Relaxed structures from a DFT study of Al at the Σ7 (0001) twist grain boundary in hcp Ru

They can include metastable forms and reference structures, such as a clean host or a free molecule. Learned potentials proposed many of the starting structures, and made any amorphous part.

A slab (AlRu251), relaxed in r2SCAN with the first 42 atoms held:
252
Lattice="12.3917 0 0 -6.1959 10.7316 0 0 0 36.44" pbc="T T F"
Ru -0.404 1.616 17.037
Ru 4.999 2.562 17.022
Ru 7.678 3.186 17.038
Ru 5.791 5.193 17.037
Ru -1.197 6.139 17.022
Ru 1.482 6.764 17.038
Ru -0.404 8.771 17.037
Ru 4.999 9.717 17.022
Ru -4.714 10.341 17.038
Ru 4.094 0.047 17.108
Ru 6.776 0.592 17.065
Ru 9.41 1.075 17.054
Ru 2.312 2.092 17.068
Ru 10.29 3.625 17.108
Ru 0.58 4.17 17.065
Ru 3.214 4.652 17.054
Ru 8.508 5.67 17.068
Ru 4.094 7.202 17.108
Ru 6.776 7.747 17.065
Ru -2.982 8.229 17.054
Ru 2.312 9.247 17.068
Ru 2.089 3.521 19.33
Ru 8.285 7.098 19.33
Ru 2.089 10.676 19.33
Ru 5.636 0.456 19.384
Ru 2.968 0.955 19.371
Ru 0.403 1.478 19.4
Ru 10.098 1.994 19.373
Ru 7.394 2.418 19.402
Ru 4.719 3.048 19.416
Ru -0.56 4.034 19.384
Ru 9.164 4.532 19.371
Ru 6.599 5.055 19.4
Ru 3.901 5.571 19.373
Ru 1.198 5.995 19.402
Ru -1.477 6.625 19.416
Ru 5.636 7.611 19.384
Ru 2.968 8.11 19.371
Ru 0.403 8.633 19.4
Ru -2.294 9.148 19.373
Ru -4.998 9.573 19.402
Ru 4.719 10.202 19.416
Ru 8.22 0.068 6.501
Ru 10.875 0.578 6.504
Ru 1.14 1.093 6.504
Ru 3.795 1.603 6.503
Ru 6.452 2.112 6.504
Ru 9.105 2.623 6.502
Ru -0.628 3.134 6.503
Ru 2.025 3.645 6.501
Ru 4.679 4.156 6.504
Ru 7.336 4.67 6.504
Ru -2.401 5.18 6.503
Ru 0.256 5.689 6.504
Ru 2.909 6.2 6.503
Ru 5.568 6.711 6.503
Ru -4.171 7.223 6.501
Ru -1.517 7.733 6.504
Ru 1.14 8.247 6.504
Ru 3.795 8.758 6.503
Ru 6.452 9.266 6.504
Ru -3.287 9.777 6.502
Ru -0.628 10.288 6.503
Ru 4.091 0.068 8.549
Ru 6.746 0.58 8.547
Ru 9.403 1.092 8.547
Ru -0.334 1.602 8.546
Ru 2.322 2.112 8.548
Ru 4.976 2.624 8.545
Ru 7.632 3.135 8.546
Ru -2.104 3.646 8.549
Ru 0.55 4.157 8.548
Ru 3.207 4.669 8.547
Ru 5.862 5.179 8.546
Ru 8.518 5.69 8.548
Ru -1.22 6.201 8.545
Ru 1.437 6.712 8.546
Ru 4.091 7.223 8.549
Ru 6.746 7.734 8.547
Ru -2.989 8.246 8.547
Ru -0.334 8.756 8.546
Ru 2.322 9.267 8.548
Ru 4.976 9.779 8.545
Ru -4.759 10.289 8.546
Ru 8.222 0.067 10.673
Ru 10.877 0.58 10.687
Ru 1.142 1.089 10.684
Ru 3.795 1.6 10.68
Ru 6.452 2.111 10.685
Ru 9.108 2.622 10.68
Ru -0.63 3.135 10.679
Ru 2.026 3.644 10.673
Ru 4.681 4.157 10.687
Ru 7.338 4.666 10.684
Ru -2.401 5.177 10.68
Ru 0.256 5.688 10.686
Ru 2.913 6.199 10.681
Ru 5.566 6.712 10.679
Ru -4.17 7.222 10.673
Ru -1.515 7.734 10.687
Ru 1.142 8.244 10.684
Ru 3.795 8.754 10.68
Ru 6.452 9.265 10.686
Ru -3.283 9.777 10.68
Ru -0.63 10.289 10.679
Ru 4.095 0.065 12.846
Ru 6.75 0.577 12.835
Ru 9.402 1.089 12.837
Ru -0.339 1.6 12.833
Ru 2.325 2.11 12.836
Ru 4.982 2.616 12.83
Ru 7.636 3.14 12.833
Ru -2.101 3.642 12.846
Ru 0.554 4.155 12.835
Ru 3.206 4.666 12.837
Ru 5.856 5.177 12.833
Ru 8.52 5.687 12.836
Ru -1.214 6.194 12.83
Ru 1.44 6.718 12.832
Ru 4.095 7.219 12.846
Ru 6.75 7.732 12.835
Ru -2.99 8.243 12.837
Ru -0.339 8.755 12.833
Ru 2.324 9.264 12.836
Ru 4.982 9.771 12.831
Ru -4.756 10.295 12.832
Ru 8.223 0.06 14.926
Ru 2.027 3.637 14.926
Ru 8.223 7.214 14.926
Ru 10.869 0.562 14.966
Ru 1.133 1.105 14.961
Ru 3.791 1.589 14.961
Ru 6.475 2.107 14.961
Ru 9.115 2.619 14.969
Ru -0.624 3.142 14.962
Ru 4.673 4.14 14.966
Ru 7.329 4.682 14.962
Ru -2.405 5.166 14.961
Ru 0.279 5.684 14.961
Ru 2.919 6.196 14.969
Ru 5.572 6.719 14.962
Ru -1.522 7.717 14.966
Ru 1.133 8.259 14.961
Ru 3.791 8.743 14.961
Ru 6.475 9.262 14.962
Ru -3.277 9.773 14.969
Ru -0.623 10.297 14.962
Ru 1.524 0.429 21.474
Ru 11.257 0.977 21.474
Ru 8.607 1.467 21.48
Ru 5.921 1.977 21.472
Ru 3.273 2.488 21.476
Ru 0.629 3.007 21.483
Ru 10.359 3.513 21.511
Ru 7.72 4.007 21.477
Ru 5.062 4.555 21.475
Ru 2.409 5.045 21.474
Ru -0.274 5.557 21.47
Ru -2.924 6.067 21.476
Ru 6.825 6.585 21.47
Ru 4.163 7.091 21.513
Ru 1.522 7.583 21.48
Ru -1.132 8.132 21.477
Ru -3.787 8.621 21.477
Ru 5.922 9.132 21.471
Ru 3.271 9.645 21.478
Ru 0.629 10.162 21.469
Ru -2.034 10.671 21.517
Ru 5.644 0.443 23.604
Ru 2.989 0.959 23.613
Ru 0.343 1.465 23.604
Ru 10.071 1.98 23.614
Ru 7.412 2.484 23.607
Ru 4.759 3.006 23.607
Ru 2.103 3.515 23.589
Ru -0.552 4.021 23.599
Ru 9.184 4.535 23.6
Ru 6.537 5.043 23.606
Ru 3.875 5.559 23.602
Ru 1.215 6.06 23.618
Ru -1.439 6.586 23.607
Ru -4.092 7.091 23.593
Ru 5.644 7.598 23.602
Ru 2.99 8.113 23.603
Ru 0.342 8.62 23.608
Ru -2.321 9.134 23.604
Ru -4.979 9.637 23.604
Ru 4.755 10.16 23.607
Ru 2.103 10.668 23.594
Ru 1.515 0.444 25.746
Ru 11.246 0.954 25.746
Ru -0.257 5.558 25.745
Ru 8.6 1.467 25.766
Ru 5.939 1.977 25.753
Ru 3.286 2.488 25.752
Ru 0.629 3.002 25.768
Ru 10.361 3.512 25.757
Ru 7.71 4.024 25.755
Ru 5.051 4.534 25.757
Ru 2.401 5.046 25.751
Ru -2.912 6.065 25.763
Ru 6.825 6.579 25.76
Ru 4.168 7.088 25.766
Ru 1.512 7.596 25.762
Ru -1.142 8.111 25.755
Ru -3.797 8.622 25.76
Ru 5.94 9.133 25.756
Ru 3.282 9.645 25.761
Ru 0.628 10.156 25.76
Ru -2.03 10.67 25.773
Ru 5.645 0.442 27.894
Ru 2.984 0.96 27.898
Ru 0.336 1.476 27.856
Ru 10.076 1.979 27.898
Ru 7.414 2.487 27.892
Ru 4.764 3 27.895
Ru 2.096 3.508 27.854
Ru -0.542 4.017 27.856
Ru 9.184 4.533 27.892
Ru 6.534 5.043 27.89
Ru 3.875 5.555 27.893
Ru 1.218 6.06 27.901
Ru -1.437 6.58 27.896
Ru -4.093 7.092 27.888
Ru 5.643 7.595 27.89
Ru 2.988 8.113 27.891
Ru 0.337 8.622 27.895
Ru -2.32 9.131 27.891
Ru -4.976 9.642 27.894
Ru 4.759 10.151 27.895
Ru 2.103 10.668 27.891
Ru 1.524 0.402 29.943
Ru 11.221 0.921 29.944
Ru 8.618 1.471 29.945
Ru 5.908 1.966 29.937
Ru 3.333 2.484 29.945
Ru 10.323 3.522 29.945
Ru 7.739 4.021 29.937
Ru 5.047 4.545 29.932
Ru 2.431 5.072 29.945
Ru -0.275 5.599 29.945
Ru -2.915 6.053 29.933
Ru 6.824 6.576 29.938
Ru 4.153 7.062 29.94
Ru 1.504 7.577 29.944
Ru -1.117 8.092 29.938
Ru -3.81 8.648 29.939
Ru 5.952 9.134 29.931
Ru 3.292 9.676 29.939
Ru 0.627 10.155 29.936
Ru -2.04 10.684 29.947
Al 0.628 2.999 30.088

A slab (AlRu251), relaxed in r2SCAN with the first 42 atoms held:
252
Lattice="12.3917 0 0 -6.1959 10.7316 0 0 0 36.44" pbc="T T F"
Ru -0.404 1.616 17.037
Ru 4.999 2.562 17.022
Ru 7.678 3.186 17.038
Ru 5.791 5.193 17.037
Ru -1.197 6.139 17.022
Ru 1.482 6.764 17.038
Ru -0.404 8.771 17.037
Ru 4.999 9.717 17.022
Ru -4.714 10.341 17.038
Ru 4.094 0.047 17.108
Ru 6.776 0.592 17.065
Ru 9.41 1.075 17.054
Ru 2.312 2.092 17.068
Ru 10.29 3.625 17.108
Ru 0.58 4.17 17.065
Ru 3.214 4.652 17.054
Ru 8.508 5.67 17.068
Ru 4.094 7.202 17.108
Ru 6.776 7.747 17.065
Ru -2.982 8.229 17.054
Ru 2.312 9.247 17.068
Ru 2.089 3.521 19.33
Ru 8.285 7.098 19.33
Ru 2.089 10.676 19.33
Ru 5.636 0.456 19.384
Ru 2.968 0.955 19.371
Ru 0.403 1.478 19.4
Ru 10.098 1.994 19.373
Ru 7.394 2.418 19.402
Ru 4.719 3.048 19.416
Ru -0.56 4.034 19.384
Ru 9.164 4.532 19.371
Ru 6.599 5.055 19.4
Ru 3.901 5.571 19.373
Ru 1.198 5.995 19.402
Ru -1.477 6.625 19.416
Ru 5.636 7.611 19.384
Ru 2.968 8.11 19.371
Ru 0.403 8.633 19.4
Ru -2.294 9.148 19.373
Ru -4.998 9.573 19.402
Ru 4.719 10.202 19.416
Ru 8.221 0.068 6.502
Ru 10.876 0.579 6.505
Ru 1.141 1.093 6.504
Ru 3.796 1.603 6.503
Ru 6.453 2.112 6.505
Ru 9.105 2.623 6.503
Ru -0.628 3.134 6.503
Ru 2.025 3.646 6.502
Ru 4.68 4.156 6.505
Ru 7.337 4.67 6.504
Ru -2.4 5.181 6.503
Ru 0.257 5.689 6.505
Ru 2.909 6.2 6.503
Ru 5.568 6.711 6.503
Ru -4.17 7.223 6.502
Ru -1.516 7.733 6.505
Ru 1.141 8.247 6.504
Ru 3.796 8.758 6.503
Ru 6.453 9.266 6.505
Ru -3.286 9.777 6.503
Ru -0.628 10.288 6.503
Ru 4.092 0.069 8.549
Ru 6.747 0.58 8.548
Ru 9.403 1.092 8.547
Ru -0.334 1.602 8.546
Ru 2.322 2.113 8.548
Ru 4.977 2.624 8.545
Ru 7.633 3.135 8.546
Ru -2.104 3.646 8.55
Ru 0.551 4.157 8.548
Ru 3.208 4.669 8.547
Ru 5.862 5.179 8.546
Ru 8.518 5.69 8.548
Ru -1.219 6.202 8.545
Ru 1.437 6.712 8.546
Ru 4.092 7.223 8.549
Ru 6.747 7.735 8.547
Ru -2.988 8.247 8.547
Ru -0.334 8.756 8.546
Ru 2.322 9.267 8.548
Ru 4.977 9.779 8.545
Ru -4.759 10.29 8.546
Ru 8.223 0.068 10.673
Ru 10.878 0.58 10.687
Ru 1.143 1.089 10.684
Ru 3.796 1.6 10.68
Ru 6.452 2.111 10.686
Ru 9.109 2.623 10.681
Ru -0.629 3.135 10.679
Ru 2.027 3.645 10.674
Ru 4.682 4.157 10.687
Ru 7.339 4.666 10.685
Ru -2.4 5.177 10.68
Ru 0.257 5.688 10.686
Ru 2.913 6.2 10.681
Ru 5.566 6.712 10.68
Ru -4.169 7.222 10.673
Ru -1.514 7.734 10.687
Ru 1.143 8.243 10.685
Ru 3.796 8.754 10.68
Ru 6.452 9.265 10.686
Ru -3.283 9.777 10.681
Ru -0.629 10.289 10.679
Ru 4.095 0.065 12.846
Ru 6.751 0.578 12.835
Ru 9.402 1.089 12.837
Ru -0.339 1.6 12.833
Ru 2.325 2.11 12.836
Ru 4.983 2.617 12.831
Ru 7.636 3.14 12.833
Ru -2.101 3.642 12.846
Ru 0.555 4.155 12.835
Ru 3.206 4.666 12.837
Ru 5.857 5.178 12.833
Ru 8.521 5.687 12.837
Ru -1.213 6.194 12.831
Ru 1.44 6.718 12.833
Ru 4.095 7.219 12.846
Ru 6.751 7.732 12.835
Ru -2.99 8.243 12.837
Ru -0.339 8.755 12.833
Ru 2.325 9.264 12.836
Ru 4.983 9.771 12.831
Ru -4.755 10.295 12.833
Ru 8.223 0.06 14.926
Ru 2.027 3.637 14.926
Ru 8.223 7.214 14.926
Ru 10.869 0.562 14.966
Ru 1.134 1.105 14.961
Ru 3.791 1.589 14.961
Ru 6.475 2.107 14.961
Ru 9.115 2.619 14.968
Ru -0.623 3.142 14.962
Ru 4.673 4.14 14.966
Ru 7.329 4.682 14.962
Ru -2.404 5.166 14.961
Ru 0.279 5.684 14.962
Ru 2.92 6.195 14.969
Ru 5.573 6.719 14.962
Ru -1.522 7.717 14.966
Ru 1.134 8.259 14.961
Ru 3.792 8.743 14.96
Ru 6.475 9.262 14.961
Ru -3.276 9.773 14.969
Ru -0.623 10.296 14.961
Ru 1.522 0.429 21.486
Ru 11.258 0.977 21.474
Ru 8.605 1.466 21.477
Ru 5.922 1.978 21.469
Ru 3.27 2.493 21.48
Ru 0.632 3.008 21.472
Ru 10.358 3.516 21.509
Ru 7.719 4.007 21.477
Ru 5.063 4.554 21.486
Ru 2.408 5.042 21.479
Ru -0.275 5.557 21.48
Ru -2.924 6.068 21.478
Ru 6.826 6.584 21.47
Ru 4.164 7.094 21.509
Ru 1.523 7.585 21.474
Ru -1.133 8.131 21.476
Ru -3.787 8.621 21.477
Ru 5.922 9.132 21.471
Ru 3.271 9.646 21.478
Ru 0.631 10.162 21.47
Ru -2.032 10.668 21.51
Ru 5.645 0.443 23.599
Ru 2.99 0.957 23.596
Ru 0.338 1.463 23.6
Ru 10.069 1.98 23.601
Ru 7.413 2.484 23.605
Ru 4.76 3.006 23.603
Ru 2.104 3.514 23.62
Ru -0.555 4.021 23.595
Ru 9.184 4.535 23.601
Ru 6.539 5.043 23.609
Ru 3.876 5.56 23.597
Ru 1.215 6.066 23.6
Ru -1.44 6.586 23.611
Ru -4.093 7.091 23.594
Ru 5.644 7.6 23.6
Ru 2.989 8.115 23.6
Ru 0.341 8.621 23.605
Ru -2.32 9.134 23.602
Ru -4.981 9.637 23.609
Ru 4.756 10.16 23.607
Ru 2.103 10.669 23.593
Ru 3.284 2.489 25.733
Ru 0.626 3 25.731
Ru 2.399 5.048 25.732
Ru -0.255 5.555 25.749
Ru 1.513 0.448 25.752
Ru 11.246 0.96 25.752
Ru 8.596 1.469 25.764
Ru 5.939 1.976 25.751
Ru -2.027 3.51 25.764
Ru 7.711 4.023 25.758
Ru 5.053 4.534 25.751
Ru -2.914 6.067 25.76
Ru 6.825 6.58 25.758
Ru 4.166 7.09 25.764
Ru 1.517 7.603 25.753
Ru -1.143 8.114 25.756
Ru -3.797 8.621 25.76
Ru 5.939 9.131 25.755
Ru 3.283 9.642 25.764
Ru 0.627 10.158 25.763
Ru -2.025 10.669 25.764
Ru 5.646 0.445 27.897
Ru 2.984 0.942 27.892
Ru 0.332 1.452 27.894
Ru 10.07 1.978 27.896
Ru 7.403 2.489 27.898
Ru 4.775 3.005 27.895
Al 2.103 3.513 27.89
Ru -0.561 4.034 27.893
Ru 9.201 4.529 27.892
Ru 6.534 5.045 27.893
Ru 3.89 5.558 27.892
Ru 1.208 6.077 27.895
Ru -1.437 6.58 27.893
Ru -4.092 7.089 27.885
Ru 5.634 7.589 27.893
Ru 2.99 8.111 27.896
Ru 0.341 8.611 27.898
Ru -2.323 9.147 27.892
Ru -4.978 9.641 27.892
Ru 4.767 10.166 27.898
Ru 2.104 10.666 27.892
Ru 1.511 0.423 29.927
Ru 11.256 0.965 29.942
Ru 8.584 1.467 29.939
Ru 5.931 1.98 29.941
Ru 3.292 2.484 29.946
Ru 0.619 2.996 29.947
Ru -2.015 3.513 29.943
Ru 7.717 4.03 29.937
Ru 5.076 4.542 29.927
Ru 2.401 5.056 29.946
Ru -0.274 5.571 29.925
Ru -2.912 6.072 29.937
Ru 6.829 6.576 29.938
Ru 4.165 7.077 29.942
Ru 1.518 7.592 29.942
Ru -1.151 8.114 29.936
Ru -3.8 8.62 29.938
Ru 5.942 9.123 29.936
Ru 3.288 9.656 29.939
Ru 0.637 10.147 29.94
Ru -2.035 10.675 29.942
